Relaxed surfaces of TiZn7Fe24 (Cm)

Miller indices refer to the conventional cell with roughly a = 8.1 Å, b = 5.9 Å, c = 16.4 Å, beta = 90.9°. A slab's termination, or an adsorbate's site, needn't be the most stable one. Unless it was free, the lattice is the bulk crystal's, which may come from another functional.

A (001) slab (24 Fe, 1 Ti and 7 Zn atoms, net moment 61.2 μB), relaxed in r2SCAN with the first 16 atoms held:
32
Lattice="5.051 0 0 1.6682 4.7675 0 0 0 28.9433" pbc="T T F"
Fe 0.078 0.055 11.454
Fe 2.599 0.06 11.469
Fe 0.915 2.434 11.469
Fe 3.438 2.44 11.455
Fe 1.76 1.249 13.448
Fe 5.118 3.631 13.447
Fe 4.286 1.247 13.453
Fe 2.592 3.633 13.453
Fe 0.08 0.057 15.436
Fe 2.606 0.054 15.437
Fe 0.912 2.442 15.437
Fe 3.438 2.44 15.44
Fe 1.758 1.247 17.43
Fe 4.286 1.246 17.429
Fe 2.591 3.634 17.429
Fe 5.12 3.633 17.433
Zn 3.183 2.259 7.277
Ti 0.078 0.055 7.44
Zn 5.73 2.505 7.419
Zn 4.257 4.581 7.419
Fe 4.26 1.243 9.424
Fe 2.58 3.61 9.424
Fe 1.717 1.218 9.463
Fe 5.132 3.641 9.581
Fe 0.078 0.055 19.39
Fe 2.603 0.057 19.39
Fe 0.913 2.438 19.39
Fe 3.438 2.44 19.399
Zn 1.759 1.248 21.503
Zn 4.286 1.237 21.509
Zn 2.583 3.637 21.509
Zn 5.11 3.626 21.501
